Relaxed structures from a DFT study of these cases:
- a single Mo adatom on bare tetragonal W2N(001), of the β-Mo2N type
- a 2-atom Mo cluster on bare tetragonal W2N(001), of the β-Mo2N type
- a 3-atom Mo cluster on bare tetragonal W2N(001), of the β-Mo2N type
- a 4-atom Mo cluster on bare tetragonal W2N(001), of the β-Mo2N type
- a 5-atom Mo cluster on bare tetragonal W2N(001), of the β-Mo2N type
- a 6-atom Mo cluster on bare tetragonal W2N(001), of the β-Mo2N type

They can include metastable forms and reference structures, such as a clean host or a free molecule. Learned potentials proposed many of the starting structures, and made any amorphous part.

A slab (Mo2N32W64, net moment 1.4 μB), relaxed in r2SCAN+rVV10 with the first 48 atoms held:
98
Lattice="12.1025 0 0 0 12.1025 0 0 0 24.8" pbc="T T F"
W 3.026 0 2
W 9.077 0 2
W 0 3.026 2
W 6.051 3.026 2
W 3.026 6.051 2
W 9.077 6.051 2
W 0 9.077 2
W 6.051 9.077 2
N 4.538 1.513 2.143
N 10.59 1.513 2.143
N 1.513 4.538 2.143
N 7.564 4.538 2.143
N 4.538 7.564 2.143
N 10.59 7.564 2.143
N 1.513 10.59 2.143
N 7.564 10.59 2.143
W 0 0 2.286
W 6.051 0 2.286
W 3.026 3.026 2.286
W 9.077 3.026 2.286
W 0 6.051 2.286
W 6.051 6.051 2.286
W 3.026 9.077 2.286
W 9.077 9.077 2.286
W 1.513 1.513 3.96
W 7.564 1.513 3.96
W 4.538 4.538 3.96
W 10.59 4.538 3.96
W 1.513 7.564 3.96
W 7.564 7.564 3.96
W 4.538 10.59 3.96
W 10.59 10.59 3.96
N 3.026 0 4.103
N 9.077 0 4.103
N 0 3.026 4.103
N 6.051 3.026 4.103
N 3.026 6.051 4.103
N 9.077 6.051 4.103
N 0 9.077 4.103
N 6.051 9.077 4.103
W 4.538 1.513 4.246
W 10.59 1.513 4.246
W 1.513 4.538 4.246
W 7.564 4.538 4.246
W 4.538 7.564 4.246
W 10.59 7.564 4.246
W 1.513 10.59 4.246
W 7.564 10.59 4.246
W 0.005 12.069 6.009
N 1.475 1.505 6.106
N 7.551 1.508 6.066
W 3.043 3.022 6.107
W 9.053 3.028 6.149
N 4.536 4.538 6.068
N 10.566 4.54 6.075
W 6.063 6.051 6.121
W 12.085 6.053 6.128
N 1.511 7.57 6.065
N 7.567 7.563 6.076
W 3.083 9.048 6.092
N 4.557 10.596 6.062
N 10.586 10.59 6.083
W 6.046 12.099 6.05
W 9.086 9.081 6.163
W 3.047 0.057 6.324
W 6.087 3.068 6.338
W 12.097 3.053 6.341
W 3.031 6.074 6.33
W 12.02 9.008 6.315
W 6.044 9.063 6.347
W 9.04 12.079 6.336
W 9.064 6.045 6.352
W 4.543 1.439 8.042
W 10.61 1.501 7.976
W 1.49 4.569 7.957
W 7.539 4.556 7.989
W 4.545 7.526 7.989
W 10.597 7.559 7.988
W 7.533 10.643 7.979
W 7.656 1.596 8.078
W 10.601 4.52 8.077
W 4.544 4.584 8.071
W 1.448 7.587 8.064
W 7.531 7.592 8.08
W 4.262 10.54 8.127
W 10.465 10.495 8.112
W 1.48 10.608 8.06
N 11.967 12.09 8.069
N 6.082 -0.001 8.191
W 1.654 1.694 8.16
N 3.081 3.16 8.33
N 2.984 8.945 8.319
N 9.09 3.089 8.391
N 6.07 6.053 8.367
N 12.078 6.052 8.366
N 9.006 9.019 8.421
Mo 3.12 0.046 9.878
Mo 0.812 12.099 9.96

A slab (Mo2N32W64, net moment 0.7 μB), relaxed in RPBE with the first 48 atoms held:
98
Lattice="12.1025 0 0 0 12.1025 0 0 0 24.8" pbc="T T F"
W 3.026 0 2
W 9.077 0 2
W 0 3.026 2
W 6.051 3.026 2
W 3.026 6.051 2
W 9.077 6.051 2
W 0 9.077 2
W 6.051 9.077 2
N 4.538 1.513 2.143
N 10.59 1.513 2.143
N 1.513 4.538 2.143
N 7.564 4.538 2.143
N 4.538 7.564 2.143
N 10.59 7.564 2.143
N 1.513 10.59 2.143
N 7.564 10.59 2.143
W 0 0 2.286
W 6.051 0 2.286
W 3.026 3.026 2.286
W 9.077 3.026 2.286
W 0 6.051 2.286
W 6.051 6.051 2.286
W 3.026 9.077 2.286
W 9.077 9.077 2.286
W 1.513 1.513 3.96
W 7.564 1.513 3.96
W 4.538 4.538 3.96
W 10.59 4.538 3.96
W 1.513 7.564 3.96
W 7.564 7.564 3.96
W 4.538 10.59 3.96
W 10.59 10.59 3.96
N 3.026 0 4.103
N 9.077 0 4.103
N 0 3.026 4.103
N 6.051 3.026 4.103
N 3.026 6.051 4.103
N 9.077 6.051 4.103
N 0 9.077 4.103
N 6.051 9.077 4.103
W 4.538 1.513 4.246
W 10.59 1.513 4.246
W 1.513 4.538 4.246
W 7.564 4.538 4.246
W 4.538 7.564 4.246
W 10.59 7.564 4.246
W 1.513 10.59 4.246
W 7.564 10.59 4.246
N 7.556 1.51 6.13
N 4.537 4.54 6.131
N 10.576 4.545 6.135
N 1.513 7.567 6.122
N 7.567 7.567 6.137
N 4.547 10.588 6.103
N 10.582 10.589 6.137
W 0.002 12.064 6.126
N 1.482 1.51 6.162
W 3.035 3.017 6.193
W 9.068 3.023 6.217
W 12.096 6.048 6.208
W 6.059 6.056 6.204
W 3.078 9.058 6.158
W 9.088 9.081 6.226
W 6.035 12.084 6.193
W 3.03 0.036 6.377
W 12.098 3.049 6.415
W 6.07 3.053 6.4
W 3.025 6.062 6.402
W 9.069 6.051 6.419
W 12.05 9.028 6.383
W 6.06 9.073 6.421
W 9.046 12.089 6.413
W 10.588 1.523 8.087
W 7.542 4.548 8.088
W 1.493 4.56 8.078
W 4.544 7.541 8.086
W 10.598 7.563 8.094
W 7.547 10.618 8.102
N 11.982 0.029 8.23
W 4.521 1.466 8.163
W 7.6 1.568 8.17
W 10.59 4.524 8.172
W 4.553 4.576 8.168
W 1.463 7.579 8.156
W 7.541 7.581 8.177
W 10.502 10.505 8.2
W 1.521 10.609 8.182
W 4.346 10.606 8.226
W 1.65 1.622 8.262
N 3.017 8.981 8.415
N 6.086 12.09 8.403
N 3.066 3.148 8.461
N 9.058 3.073 8.519
N 6.071 6.056 8.512
N 12.08 6.053 8.499
N 9.031 9.03 8.547
Mo 3.181 0.038 10.085
Mo 0.88 12.055 10.151

A slab (Mo3N32W64), relaxed in PBEsol with the first 48 atoms held:
99
Lattice="12.1025 0 0 0 12.1025 0 0 0 24.8" pbc="T T F"
W 3.026 0 2
W 9.077 0 2
W 0 3.026 2
W 6.051 3.026 2
W 3.026 6.051 2
W 9.077 6.051 2
W 0 9.077 2
W 6.051 9.077 2
N 4.538 1.513 2.143
N 10.59 1.513 2.143
N 1.513 4.538 2.143
N 7.564 4.538 2.143
N 4.538 7.564 2.143
N 10.59 7.564 2.143
N 1.513 10.59 2.143
N 7.564 10.59 2.143
W 0 0 2.286
W 6.051 0 2.286
W 3.026 3.026 2.286
W 9.077 3.026 2.286
W 0 6.051 2.286
W 6.051 6.051 2.286
W 3.026 9.077 2.286
W 9.077 9.077 2.286
W 1.513 1.513 3.96
W 7.564 1.513 3.96
W 4.538 4.538 3.96
W 10.59 4.538 3.96
W 1.513 7.564 3.96
W 7.564 7.564 3.96
W 4.538 10.59 3.96
W 10.59 10.59 3.96
N 3.026 0 4.103
N 9.077 0 4.103
N 0 3.026 4.103
N 6.051 3.026 4.103
N 3.026 6.051 4.103
N 9.077 6.051 4.103
N 0 9.077 4.103
N 6.051 9.077 4.103
W 4.538 1.513 4.246
W 10.59 1.513 4.246
W 1.513 4.538 4.246
W 7.564 4.538 4.246
W 4.538 7.564 4.246
W 10.59 7.564 4.246
W 1.513 10.59 4.246
W 7.564 10.59 4.246
W 9.052 3.05 5.971
W 0.065 12.037 6.023
W 6.039 0.004 6.133
N 1.518 1.509 6.064
N 7.559 1.52 6.083
W 3.025 3.015 6.149
N 4.536 4.542 6.065
N 10.582 4.544 6.083
W 6.019 6.083 6.118
W 12.099 6.063 6.133
N 1.517 7.561 6.065
N 7.561 7.566 6.065
W 3.042 9.06 6.125
W 9.087 9.078 6.149
N 4.541 10.585 6.065
N 10.594 10.584 6.063
W 3.032 0.006 6.321
W 6.03 3.006 6.327
W 0.097 3.137 6.277
W 3.045 6.071 6.326
W 9.097 6.072 6.327
W 6.032 9.058 6.326
W 12.097 9.07 6.321
W 8.966 12.005 6.277
W 4.508 1.516 7.997
W 10.652 1.45 7.974
N 8.987 3.114 7.998
W 7.522 4.58 7.961
W 4.529 7.574 7.988
W 10.586 7.594 7.996
W 1.524 10.579 7.961
W 1.484 1.615 8.102
W 1.476 4.503 8.058
W 4.569 4.542 8.059
W 7.56 7.534 8.059
W 1.523 7.6 8.062
W 4.502 10.579 8.062
W 7.6 10.627 8.058
W 10.488 10.619 8.102
N 0.073 12.03 8.125
W 7.551 1.332 8.164
W 10.77 4.553 8.164
N 3.066 3.051 8.341
N 0.039 6.142 8.324
N 6.007 6.096 8.349
N 9.051 9.037 8.341
N 5.961 12.063 8.324
N 3.038 9.064 8.353
Mo 9.308 0.466 9.837
Mo 11.636 2.795 9.838
Mo 9.248 2.857 9.975

A slab (Mo3N32W64, net moment 0.7 μB), relaxed in PBEsol with the first 48 atoms held:
99
Lattice="12.1025 0 0 0 12.1025 0 0 0 24.8" pbc="T T F"
W 3.026 0 2
W 9.077 0 2
W 0 3.026 2
W 6.051 3.026 2
W 3.026 6.051 2
W 9.077 6.051 2
W 0 9.077 2
W 6.051 9.077 2
N 4.538 1.513 2.143
N 10.59 1.513 2.143
N 1.513 4.538 2.143
N 7.564 4.538 2.143
N 4.538 7.564 2.143
N 10.59 7.564 2.143
N 1.513 10.59 2.143
N 7.564 10.59 2.143
W 0 0 2.286
W 6.051 0 2.286
W 3.026 3.026 2.286
W 9.077 3.026 2.286
W 0 6.051 2.286
W 6.051 6.051 2.286
W 3.026 9.077 2.286
W 9.077 9.077 2.286
W 1.513 1.513 3.96
W 7.564 1.513 3.96
W 4.538 4.538 3.96
W 10.59 4.538 3.96
W 1.513 7.564 3.96
W 7.564 7.564 3.96
W 4.538 10.59 3.96
W 10.59 10.59 3.96
N 3.026 0 4.103
N 9.077 0 4.103
N 0 3.026 4.103
N 6.051 3.026 4.103
N 3.026 6.051 4.103
N 9.077 6.051 4.103
N 0 9.077 4.103
N 6.051 9.077 4.103
W 4.538 1.513 4.246
W 10.59 1.513 4.246
W 1.513 4.538 4.246
W 7.564 4.538 4.246
W 4.538 7.564 4.246
W 10.59 7.564 4.246
W 1.513 10.59 4.246
W 7.564 10.59 4.246
W 6.047 12.098 5.975
N 1.52 1.51 6.052
N 7.562 1.511 6.101
W 2.995 3.075 6.091
W 9.114 3.063 6.083
N 4.533 4.546 6.06
N 10.6 4.548 6.06
W 6.015 6.05 6.119
W 0.003 6.055 6.104
N 1.513 7.564 6.06
N 7.562 7.571 6.052
W 9.126 9.047 6.09
W 3.018 9.069 6.147
N 4.532 10.584 6.075
N 10.598 10.585 6.06
W 12.101 12.066 6.119
W 9.099 0.007 6.327
W 0.031 3.046 6.308
W 6.058 3.047 6.327
W 3.004 6.047 6.326
W 9.097 6.083 6.308
W 5.96 8.998 6.294
W 12.099 9.056 6.326
W 2.946 12.011 6.295
W 1.514 1.506 8.046
W 4.526 1.491 8.014
W 10.65 1.461 8.045
W 1.494 4.532 7.976
W 7.512 4.599 8.044
W 10.583 7.546 7.976
W 4.54 7.554 7.996
W 7.557 7.565 8.045
W 1.502 10.591 7.996
W 7.542 10.577 8.014
N 5.887 11.938 7.978
W 7.853 1.802 8.139
W 4.551 4.444 8.099
W 10.656 4.605 8.053
W 1.496 7.547 8.056
W 4.4 10.451 8.112
W 10.496 10.602 8.099
N 2.941 3.05 8.27
N 9.252 3.2 8.29
N 6.003 6.09 8.298
N 9.101 8.992 8.27
N 0.039 12.054 8.298
N 0.028 6.08 8.35
N 2.937 8.988 8.413
Mo 6.044 2.709 9.623
Mo 8.761 12.095 9.623
Mo 6.285 0.233 9.88

A slab (Mo3N32W64), relaxed in PBEsol with the first 48 atoms held:
99
Lattice="12.1025 0 0 0 12.1025 0 0 0 24.8" pbc="T T F"
W 3.026 0 2
W 9.077 0 2
W 0 3.026 2
W 6.051 3.026 2
W 3.026 6.051 2
W 9.077 6.051 2
W 0 9.077 2
W 6.051 9.077 2
N 4.538 1.513 2.143
N 10.59 1.513 2.143
N 1.513 4.538 2.143
N 7.564 4.538 2.143
N 4.538 7.564 2.143
N 10.59 7.564 2.143
N 1.513 10.59 2.143
N 7.564 10.59 2.143
W 0 0 2.286
W 6.051 0 2.286
W 3.026 3.026 2.286
W 9.077 3.026 2.286
W 0 6.051 2.286
W 6.051 6.051 2.286
W 3.026 9.077 2.286
W 9.077 9.077 2.286
W 1.513 1.513 3.96
W 7.564 1.513 3.96
W 4.538 4.538 3.96
W 10.59 4.538 3.96
W 1.513 7.564 3.96
W 7.564 7.564 3.96
W 4.538 10.59 3.96
W 10.59 10.59 3.96
N 3.026 0 4.103
N 9.077 0 4.103
N 0 3.026 4.103
N 6.051 3.026 4.103
N 3.026 6.051 4.103
N 9.077 6.051 4.103
N 0 9.077 4.103
N 6.051 9.077 4.103
W 4.538 1.513 4.246
W 10.59 1.513 4.246
W 1.513 4.538 4.246
W 7.564 4.538 4.246
W 4.538 7.564 4.246
W 10.59 7.564 4.246
W 1.513 10.59 4.246
W 7.564 10.59 4.246
N 1.526 1.5 6.045
N 4.543 4.553 6.046
N 10.573 4.555 6.033
N 7.558 7.57 6.05
N 4.539 10.589 6.05
N 10.576 10.586 6.046
W 6.037 0.002 6.112
N 7.548 1.521 6.068
W 3.07 2.987 6.074
W 6.045 6.099 6.087
N 1.505 7.58 6.068
W 3.024 9.091 6.111
W 9.03 9.083 6.086
W 0.039 12.059 6.074
W 9.007 3.074 6.185
W 12.055 6.121 6.185
W 3.026 0 6.325
W 0.002 3.023 6.282
W 5.979 2.974 6.31
W 9.088 6.04 6.342
W 3.035 6.1 6.312
W 0.051 9.149 6.31
W 6.035 9.093 6.329
W 9.028 12.093 6.312
W 4.499 1.509 7.974
W 10.608 1.473 7.979
W 1.473 1.553 8.038
W 1.553 4.52 7.979
W 4.489 4.532 8.042
W 4.531 7.565 7.974
W 1.516 10.63 7.974
W 4.538 10.59 8.048
W 7.564 10.597 7.973
W 10.596 10.64 8.041
W 7.467 1.474 8.114
W 10.659 4.469 8.109
W 7.634 7.494 8.121
W 1.552 7.661 8.114
W 7.463 4.468 8.182
N 5.969 6.08 8.242
W 10.659 7.666 8.181
N 9.048 9.159 8.241
N 3.041 2.988 8.31
N 3.043 9.12 8.332
N 0.037 12.088 8.31
N 6.009 12.085 8.332
N 7.609 2.936 9.434
N 0.089 7.52 9.434
Mo 9.169 5.959 9.465
Mo 9.533 2.881 9.657
Mo 0.145 5.596 9.656

A slab (Mo3N32W64, net moment 0.9 μB), relaxed in r2SCAN+rVV10 with the first 48 atoms held:
99
Lattice="12.1025 0 0 0 12.1025 0 0 0 24.8" pbc="T T F"
W 3.026 0 2
W 9.077 0 2
W 0 3.026 2
W 6.051 3.026 2
W 3.026 6.051 2
W 9.077 6.051 2
W 0 9.077 2
W 6.051 9.077 2
N 4.538 1.513 2.143
N 10.59 1.513 2.143
N 1.513 4.538 2.143
N 7.564 4.538 2.143
N 4.538 7.564 2.143
N 10.59 7.564 2.143
N 1.513 10.59 2.143
N 7.564 10.59 2.143
W 0 0 2.286
W 6.051 0 2.286
W 3.026 3.026 2.286
W 9.077 3.026 2.286
W 0 6.051 2.286
W 6.051 6.051 2.286
W 3.026 9.077 2.286
W 9.077 9.077 2.286
W 1.513 1.513 3.96
W 7.564 1.513 3.96
W 4.538 4.538 3.96
W 10.59 4.538 3.96
W 1.513 7.564 3.96
W 7.564 7.564 3.96
W 4.538 10.59 3.96
W 10.59 10.59 3.96
N 3.026 0 4.103
N 9.077 0 4.103
N 0 3.026 4.103
N 6.051 3.026 4.103
N 3.026 6.051 4.103
N 9.077 6.051 4.103
N 0 9.077 4.103
N 6.051 9.077 4.103
W 4.538 1.513 4.246
W 10.59 1.513 4.246
W 1.513 4.538 4.246
W 7.564 4.538 4.246
W 4.538 7.564 4.246
W 10.59 7.564 4.246
W 1.513 10.59 4.246
W 7.564 10.59 4.246
W 6.043 12.094 5.959
N 1.52 1.515 6.055
N 7.55 1.499 6.13
W 2.989 3.082 6.063
W 9.102 3.051 6.097
N 4.532 4.546 6.066
N 10.594 4.542 6.066
W 6.013 6.047 6.124
W 0.006 6.057 6.106
N 1.517 7.569 6.067
N 7.567 7.571 6.055
W 9.133 9.04 6.063
N 4.539 10.59 6.078
N 10.597 10.583 6.066
W 12.098 12.065 6.124
W 3.022 9.073 6.152
W 9.104 0.017 6.339
W 0.043 3.063 6.322
W 6.068 3.053 6.339
W 2.996 6.046 6.345
W 9.114 6.094 6.321
W 5.946 8.982 6.31
W 12.097 9.047 6.345
W 2.93 11.997 6.31
W 4.549 1.528 8.036
W 10.653 1.47 8.038
W 1.506 4.522 7.983
W 7.522 4.602 8.038
W 4.539 7.557 8.003
W 10.574 7.557 7.983
W 1.506 10.59 8.003
W 7.58 10.6 8.035
N 5.865 11.917 7.967
W 1.512 1.481 8.055
W 4.589 4.453 8.11
W 10.658 4.606 8.062
W 1.484 7.535 8.069
W 7.533 7.563 8.054
W 4.38 10.431 8.127
W 10.504 10.64 8.11
W 7.855 1.804 8.176
N 2.946 3.046 8.243
N 9.097 8.998 8.243
N 9.253 3.201 8.329
N 5.999 6.092 8.338
N 0.04 12.051 8.338
N 0.023 6.075 8.378
N 2.915 8.966 8.448
Mo 6.007 2.696 9.713
Mo 8.748 12.058 9.713
Mo 6.285 0.233 9.884

A slab (Mo3N32W64, net moment 1 μB), relaxed in RPBE with the first 48 atoms held:
99
Lattice="12.1025 0 0 0 12.1025 0 0 0 24.8" pbc="T T F"
W 3.026 0 2
W 9.077 0 2
W 0 3.026 2
W 6.051 3.026 2
W 3.026 6.051 2
W 9.077 6.051 2
W 0 9.077 2
W 6.051 9.077 2
N 4.538 1.513 2.143
N 10.59 1.513 2.143
N 1.513 4.538 2.143
N 7.564 4.538 2.143
N 4.538 7.564 2.143
N 10.59 7.564 2.143
N 1.513 10.59 2.143
N 7.564 10.59 2.143
W 0 0 2.286
W 6.051 0 2.286
W 3.026 3.026 2.286
W 9.077 3.026 2.286
W 0 6.051 2.286
W 6.051 6.051 2.286
W 3.026 9.077 2.286
W 9.077 9.077 2.286
W 1.513 1.513 3.96
W 7.564 1.513 3.96
W 4.538 4.538 3.96
W 10.59 4.538 3.96
W 1.513 7.564 3.96
W 7.564 7.564 3.96
W 4.538 10.59 3.96
W 10.59 10.59 3.96
N 3.026 0 4.103
N 9.077 0 4.103
N 0 3.026 4.103
N 6.051 3.026 4.103
N 3.026 6.051 4.103
N 9.077 6.051 4.103
N 0 9.077 4.103
N 6.051 9.077 4.103
W 4.538 1.513 4.246
W 10.59 1.513 4.246
W 1.513 4.538 4.246
W 7.564 4.538 4.246
W 4.538 7.564 4.246
W 10.59 7.564 4.246
W 1.513 10.59 4.246
W 7.564 10.59 4.246
W 6.045 12.097 6.027
N 1.513 1.51 6.116
N 7.559 1.507 6.145
N 4.528 4.545 6.129
N 10.594 4.543 6.122
N 1.516 7.567 6.126
N 7.561 7.564 6.115
N 4.541 10.593 6.139
N 10.596 10.579 6.129
W 9.093 3.041 6.167
W 2.997 3.071 6.165
W 6.023 6.04 6.207
W 0.003 6.054 6.182
W 9.122 9.048 6.164
W 3.023 9.075 6.219
W 12.092 12.075 6.207
W 9.109 0.018 6.377
W 0.027 3.047 6.392
W 6.07 3.057 6.377
W 3.004 6.047 6.418
W 9.099 6.078 6.392
W 5.971 9.004 6.384
W 12.098 9.056 6.417
W 2.953 12.022 6.384
W 1.513 1.497 8.149
W 10.604 1.454 8.145
W 1.492 4.535 8.088
W 7.505 4.553 8.145
W 10.586 7.543 8.088
W 4.541 7.557 8.106
W 7.548 7.564 8.149
W 1.506 10.592 8.106
N 5.924 11.975 8.092
W 4.575 1.542 8.162
W 4.587 4.439 8.212
W 10.632 4.58 8.155
W 1.496 7.547 8.166
W 4.407 10.458 8.228
W 7.593 10.626 8.162
W 10.49 10.638 8.212
W 7.762 1.711 8.261
N 2.942 3.053 8.405
N 9.195 3.143 8.414
N 9.104 8.993 8.404
N 0.013 6.064 8.513
N 6.013 6.091 8.468
N 0.039 12.064 8.468
N 2.941 8.992 8.579
Mo 6.023 2.647 9.942
Mo 8.698 12.074 9.942
Mo 6.243 0.191 10.091

A slab (Mo4N32W64), relaxed in PBEsol with the first 48 atoms held:
100
Lattice="12.1025 0 0 0 12.1025 0 0 0 24.8" pbc="T T F"
W 3.026 0 2
W 9.077 0 2
W 0 3.026 2
W 6.051 3.026 2
W 3.026 6.051 2
W 9.077 6.051 2
W 0 9.077 2
W 6.051 9.077 2
N 4.538 1.513 2.143
N 10.59 1.513 2.143
N 1.513 4.538 2.143
N 7.564 4.538 2.143
N 4.538 7.564 2.143
N 10.59 7.564 2.143
N 1.513 10.59 2.143
N 7.564 10.59 2.143
W 0 0 2.286
W 6.051 0 2.286
W 3.026 3.026 2.286
W 9.077 3.026 2.286
W 0 6.051 2.286
W 6.051 6.051 2.286
W 3.026 9.077 2.286
W 9.077 9.077 2.286
W 1.513 1.513 3.96
W 7.564 1.513 3.96
W 4.538 4.538 3.96
W 10.59 4.538 3.96
W 1.513 7.564 3.96
W 7.564 7.564 3.96
W 4.538 10.59 3.96
W 10.59 10.59 3.96
N 3.026 0 4.103
N 9.077 0 4.103
N 0 3.026 4.103
N 6.051 3.026 4.103
N 3.026 6.051 4.103
N 9.077 6.051 4.103
N 0 9.077 4.103
N 6.051 9.077 4.103
W 4.538 1.513 4.246
W 10.59 1.513 4.246
W 1.513 4.538 4.246
W 7.564 4.538 4.246
W 4.538 7.564 4.246
W 10.59 7.564 4.246
W 1.513 10.59 4.246
W 7.564 10.59 4.246
W 3.069 9.033 5.883
W 6.058 0.003 6.137
W 12.039 0.065 6.09
N 1.507 1.521 6.073
N 7.556 1.522 6.064
W 3.009 3.028 6.137
W 9.047 3.054 6.121
N 4.537 4.541 6.058
N 10.58 4.547 6.064
W 6.078 6.024 6.109
W 12.1 6.045 6.139
N 1.519 7.569 6.088
N 7.561 7.565 6.058
W 9.075 9.093 6.139
N 4.533 10.584 6.088
N 10.582 10.596 6.074
W 9.067 0.004 6.322
W 3.123 0.092 6.294
W 12.098 3.036 6.322
W 6.054 3.051 6.331
W 2.977 6.018 6.322
W 9.053 6.048 6.331
W 12.011 8.98 6.292
W 6.085 9.125 6.322
N 3.054 9.045 7.905
W 1.557 10.543 7.916
W 10.542 1.56 7.963
W 1.506 4.513 7.997
W 7.55 4.553 7.989
W 4.555 7.546 7.962
W 7.591 10.598 7.996
W 1.562 1.442 8.118
W 4.47 1.484 8.063
W 7.581 1.533 8.061
W 10.569 4.522 8.061
W 4.521 4.592 8.055
W 7.512 7.583 8.055
W 10.62 7.631 8.061
W 10.661 10.536 8.118
N 11.974 0.128 8.212
W 1.357 7.52 8.164
W 4.583 10.744 8.166
N 6.126 0.051 8.342
N 3.028 3.065 8.314
N 6.066 6.038 8.336
N 12.05 5.976 8.345
N 9.039 9.074 8.317
N 9.03 3.072 8.356
Mo 0.499 9.442 9.895
Mo 2.681 11.631 9.885
Mo 3.047 9.064 9.988
Mo 1.934 10.219 11.696

A slab (Mo4N32W64), relaxed in PBEsol with the first 48 atoms held:
100
Lattice="12.1025 0 0 0 12.1025 0 0 0 24.8" pbc="T T F"
W 3.026 0 2
W 9.077 0 2
W 0 3.026 2
W 6.051 3.026 2
W 3.026 6.051 2
W 9.077 6.051 2
W 0 9.077 2
W 6.051 9.077 2
N 4.538 1.513 2.143
N 10.59 1.513 2.143
N 1.513 4.538 2.143
N 7.564 4.538 2.143
N 4.538 7.564 2.143
N 10.59 7.564 2.143
N 1.513 10.59 2.143
N 7.564 10.59 2.143
W 0 0 2.286
W 6.051 0 2.286
W 3.026 3.026 2.286
W 9.077 3.026 2.286
W 0 6.051 2.286
W 6.051 6.051 2.286
W 3.026 9.077 2.286
W 9.077 9.077 2.286
W 1.513 1.513 3.96
W 7.564 1.513 3.96
W 4.538 4.538 3.96
W 10.59 4.538 3.96
W 1.513 7.564 3.96
W 7.564 7.564 3.96
W 4.538 10.59 3.96
W 10.59 10.59 3.96
N 3.026 0 4.103
N 9.077 0 4.103
N 0 3.026 4.103
N 6.051 3.026 4.103
N 3.026 6.051 4.103
N 9.077 6.051 4.103
N 0 9.077 4.103
N 6.051 9.077 4.103
W 4.538 1.513 4.246
W 10.59 1.513 4.246
W 1.513 4.538 4.246
W 7.564 4.538 4.246
W 4.538 7.564 4.246
W 10.59 7.564 4.246
W 1.513 10.59 4.246
W 7.564 10.59 4.246
W 9.032 3.07 5.961
W 0.045 12.058 5.961
W 6.037 0.007 6.135
N 1.516 1.505 6.076
N 7.561 1.521 6.077
W 3.039 3.019 6.134
N 4.538 4.541 6.064
N 10.582 4.541 6.077
W 6.036 6.066 6.115
W 12.096 6.065 6.135
N 1.516 7.564 6.064
N 7.561 7.564 6.064
W 3.041 9.062 6.115
W 9.084 9.063 6.134
N 4.538 10.587 6.064
N 10.598 10.587 6.076
W 3.027 0.006 6.325
W 6.049 3.019 6.325
W 0.12 3.146 6.29
W 3.054 6.08 6.33
W 9.084 6.053 6.324
W 6.023 9.048 6.33
W 12.096 9.075 6.325
W 8.956 11.982 6.29
W 10.589 1.513 7.84
W 4.538 1.513 7.988
N 9.036 3.066 8.038
W 1.508 4.533 8.043
W 7.572 4.531 7.979
W 4.539 7.564 7.992
W 10.59 7.564 7.988
W 1.505 10.597 7.979
W 7.569 10.595 8.043
N 0.041 12.062 8.039
W 7.542 1.366 8.136
W 1.533 1.66 8.136
W 4.588 4.543 8.06
W 10.737 4.56 8.136
W 7.559 7.515 8.059
W 1.518 7.613 8.06
W 4.49 10.584 8.06
W 10.443 10.569 8.136
N 3.102 3.068 8.339
N 0.043 6.128 8.34
N 6.032 6.07 8.341
N 9.034 9 8.339
N 3.045 9.058 8.341
N 5.974 12.06 8.34
Mo 9.297 0.22 9.813
Mo 11.882 2.805 9.814
Mo 11.702 0.401 10.033
Mo 9.476 2.626 10.032

A slab (Mo4N32W64), relaxed in PBEsol with the first 48 atoms held:
100
Lattice="12.1025 0 0 0 12.1025 0 0 0 24.8" pbc="T T F"
W 3.026 0 2
W 9.077 0 2
W 0 3.026 2
W 6.051 3.026 2
W 3.026 6.051 2
W 9.077 6.051 2
W 0 9.077 2
W 6.051 9.077 2
N 4.538 1.513 2.143
N 10.59 1.513 2.143
N 1.513 4.538 2.143
N 7.564 4.538 2.143
N 4.538 7.564 2.143
N 10.59 7.564 2.143
N 1.513 10.59 2.143
N 7.564 10.59 2.143
W 0 0 2.286
W 6.051 0 2.286
W 3.026 3.026 2.286
W 9.077 3.026 2.286
W 0 6.051 2.286
W 6.051 6.051 2.286
W 3.026 9.077 2.286
W 9.077 9.077 2.286
W 1.513 1.513 3.96
W 7.564 1.513 3.96
W 4.538 4.538 3.96
W 10.59 4.538 3.96
W 1.513 7.564 3.96
W 7.564 7.564 3.96
W 4.538 10.59 3.96
W 10.59 10.59 3.96
N 3.026 0 4.103
N 9.077 0 4.103
N 0 3.026 4.103
N 6.051 3.026 4.103
N 3.026 6.051 4.103
N 9.077 6.051 4.103
N 0 9.077 4.103
N 6.051 9.077 4.103
W 4.538 1.513 4.246
W 10.59 1.513 4.246
W 1.513 4.538 4.246
W 7.564 4.538 4.246
W 4.538 7.564 4.246
W 10.59 7.564 4.246
W 1.513 10.59 4.246
W 7.564 10.59 4.246
W 3.065 9.037 5.885
W 6.059 0.004 6.139
W 12.042 0.061 6.087
N 1.507 1.523 6.073
N 7.556 1.523 6.063
W 3.007 3.029 6.137
W 9.05 3.053 6.113
N 4.536 4.543 6.055
N 10.58 4.547 6.063
W 6.07 6.032 6.102
W 12.099 6.044 6.139
N 1.519 7.569 6.089
N 7.559 7.567 6.055
W 9.074 9.095 6.137
N 4.533 10.583 6.089
N 10.58 10.596 6.073
W 9.068 0.008 6.323
W 3.123 0.092 6.293
W 12.095 3.034 6.323
W 6.055 3.051 6.333
W 2.978 6.02 6.324
W 9.052 6.048 6.333
W 12.011 8.979 6.293
W 6.082 9.124 6.323
N 3.057 9.046 7.907
W 1.565 10.538 7.912
W 10.545 1.557 7.959
W 1.509 4.507 7.992
W 7.55 4.552 7.982
W 4.55 7.553 7.959
W 7.595 10.593 7.991
W 1.563 1.438 8.119
W 4.468 1.488 8.055
W 7.58 1.533 8.059
W 10.57 4.523 8.059
W 4.523 4.592 8.052
W 7.51 7.58 8.052
W 10.614 7.634 8.055
W 10.664 10.54 8.118
N 11.974 0.129 8.208
W 1.348 7.504 8.161
W 4.599 10.755 8.161
N 6.131 0.056 8.348
N 3.027 3.065 8.315
N 9.03 3.073 8.347
N 6.063 6.039 8.327
N 12.047 5.972 8.348
N 9.037 9.076 8.315
Mo 0.483 9.436 9.883
Mo 2.665 11.618 9.883
Mo 3.023 9.08 9.991
Mo 1.888 10.207 11.701
